Relaxed point defects in Zr2TiN (Immm)

Each is one defect in a periodic cell, named by the atoms that it adds and removes. Nearby atoms may have rearranged, and its site needn't be the most stable one. Unless it was free, the lattice is the bulk crystal's, which may come from another functional.

Mn in place of one Zr atom (MnN15Ti15Zr29, net moment 3.5 μB), relaxed in r2SCAN:
60
Lattice="0 0 -9.9653 -8.3156 -6.1255 4.9826 -8.3156 6.1255 -4.9826" pbc="T T T"
Zr -11.639 2.037 -11.485
Zr -8.316 1.991 -11.481
Zr -4.992 2.037 -11.485
N -13.309 2.044 -9.95
N -9.98 2.045 -9.956
N -6.651 2.045 -9.956
N -3.322 2.044 -9.95
Ti -9.931 4.099 -10.034
Ti -6.7 4.099 -10.034
Ti -13.295 0 -9.949
Ti -9.985 0 -9.925
Ti -6.646 0 -9.925
Ti -3.336 0 -9.949
Ti 0 0 -9.936
Zr -11.64 2.07 -8.435
Zr -8.316 2.077 -8.434
Zr -4.991 2.07 -8.435
Zr -9.975 -4.111 -6.49
Zr -6.657 -4.111 -6.49
Zr -13.324 0 -6.511
Zr -9.979 0 -6.512
Zr -6.652 0 -6.512
Zr -3.307 0 -6.511
Mn 0 0 -6.537
Zr -9.975 4.111 -6.49
Zr -6.657 4.111 -6.49
N -8.316 -4.095 -4.95
Ti -11.638 -2.04 -4.991
Ti -8.316 -2.049 -4.982
Ti -4.993 -2.04 -4.991
N -15.002 0 -5.027
N -11.649 0 -4.989
N -8.316 0 -4.997
N -4.983 0 -4.989
N -1.629 0 -5.027
Ti -11.638 2.04 -4.991
Ti -8.316 2.049 -4.982
Ti -4.993 2.04 -4.991
N -8.316 4.095 -4.95
Zr -13.313 0 -3.468
Zr -9.975 0 -3.467
Zr -6.656 0 -3.467
Zr -3.318 0 -3.468
Zr 0 0 -3.499
Zr -9.976 -4.101 -3.432
Zr -6.655 -4.101 -3.432
Zr -9.976 4.101 -3.432
Zr -6.655 4.101 -3.432
Zr -11.639 -2.037 -1.52
Zr -8.316 -1.991 -1.516
Zr -4.992 -2.037 -1.52
Ti -9.931 -4.099 -0.068
Ti -6.7 -4.099 -0.068
N -13.309 -2.044 0.015
N -9.98 -2.045 0.009
N -6.651 -2.045 0.009
N -3.322 -2.044 0.015
Zr -11.64 -2.07 1.53
Zr -8.316 -2.077 1.532
Zr -4.991 -2.07 1.53

Mn in place of one Ti atom (MnN15Ti14Zr30, net moment 2.6 μB), relaxed in r2SCAN:
60
Lattice="0 0 -9.9653 -8.3156 -6.1255 4.9826 -8.3156 6.1255 -4.9826" pbc="T T T"
Zr -11.646 2.048 -11.487
Zr -8.316 2.049 -11.492
Zr -4.985 2.048 -11.487
N -13.313 2.041 -9.965
N -9.979 2.04 -9.965
N -6.652 2.04 -9.965
N -3.318 2.041 -9.965
Ti -9.978 4.083 -9.965
Ti -6.653 4.083 -9.965
Zr -11.646 2.048 -8.443
Zr -8.316 2.049 -8.438
Zr -4.985 2.048 -8.443
Zr -9.974 -4.096 -6.506
Zr -6.657 -4.096 -6.506
Zr -13.308 0 -6.504
Zr -9.974 0 -6.507
Zr -6.657 0 -6.507
Zr -3.323 0 -6.504
Zr 0 0 -6.506
Zr -9.974 4.096 -6.506
Zr -6.657 4.096 -6.506
N -8.316 -4.144 -4.983
Ti -8.316 -2.054 -4.983
Ti -11.633 -2.043 -4.983
Ti -4.998 -2.043 -4.983
N -14.97 0 -4.983
N -11.637 0 -4.983
N -8.316 0 -4.983
N -4.994 0 -4.983
N -1.661 0 -4.983
Ti -11.633 2.043 -4.983
Ti -4.998 2.043 -4.983
Ti -8.316 2.054 -4.983
N -8.316 4.144 -4.983
Zr -9.974 -4.096 -3.459
Zr -6.657 -4.096 -3.459
Zr -13.308 0 -3.461
Zr -9.974 0 -3.458
Zr -6.657 0 -3.458
Zr -3.323 0 -3.461
Zr 0 0 -3.459
Zr -9.974 4.096 -3.459
Zr -6.657 4.096 -3.459
Zr -11.646 -2.048 -1.522
Zr -8.316 -2.049 -1.527
Zr -4.985 -2.048 -1.522
Ti -9.978 -4.083 0
Ti -6.653 -4.083 0
N -13.313 -2.041 0
N -9.979 -2.04 0
N -6.652 -2.04 0
N -3.318 -2.041 0
Ti -13.3 0 0
Ti -9.975 0 0
Ti -6.656 0 0
Ti -3.331 0 0
Mn 0 0 0
Zr -11.646 -2.048 1.522
Zr -8.316 -2.049 1.527
Zr -4.985 -2.048 1.522

Mn in place of one N atom (MnN14Ti15Zr30), relaxed in r2SCAN:
60
Lattice="0 0 -9.9653 -8.3156 -6.1255 4.9826 -8.3156 6.1255 -4.9826" pbc="T T T"
Zr -8.321 2.024 -11.487
Zr -4.984 2.024 -11.487
Zr -11.656 2.056 -11.482
N -13.33 2.045 -9.965
N -9.98 2.035 -9.965
N -6.652 1.974 -9.965
N -3.324 2.035 -9.965
Ti -6.652 4.005 -9.965
Ti -10.035 4.076 -9.965
Zr -8.321 2.024 -8.444
Zr -4.984 2.024 -8.444
Zr -11.656 2.056 -8.449
Zr -13.092 0 -6.58
Zr -0.213 0 -6.58
Zr -9.964 -4.07 -6.499
Zr -6.652 -4.143 -6.546
Zr -9.926 0 -6.514
Zr -6.652 0 -6.505
Zr -3.379 0 -6.514
Zr -9.964 4.07 -6.499
Zr -6.652 4.143 -6.546
N -8.291 -4.08 -4.983
Ti -8.277 -2.052 -4.983
Ti -5.028 -2.052 -4.983
Ti -11.585 -2.05 -4.983
Mn -14.968 0 -4.983
N -11.54 0 -4.983
N -8.299 0 -4.983
N -5.006 0 -4.983
N -1.765 0 -4.983
Ti -11.585 2.05 -4.983
Ti -8.277 2.052 -4.983
Ti -5.028 2.052 -4.983
N -8.291 4.08 -4.983
Zr -9.964 -4.07 -3.466
Zr -9.926 0 -3.451
Zr -6.652 0 -3.46
Zr -3.379 0 -3.451
Zr -9.964 4.07 -3.466
Zr -6.652 -4.143 -3.42
Zr -13.092 0 -3.385
Zr -0.213 0 -3.385
Zr -6.652 4.143 -3.42
Zr -11.656 -2.056 -1.517
Zr -8.321 -2.024 -1.521
Zr -4.984 -2.024 -1.521
Ti -10.035 -4.076 0
Ti -6.652 -4.005 0
N -13.33 -2.045 0
N -9.98 -2.035 0
N -6.652 -1.974 0
N -3.324 -2.035 0
Ti -13.302 0 0
Ti -10.006 0 0
Ti -6.652 0 0
Ti -3.299 0 0
Ti -0.003 0 0
Zr -11.656 -2.056 1.517
Zr -8.321 -2.024 1.521
Zr -4.984 -2.024 1.521
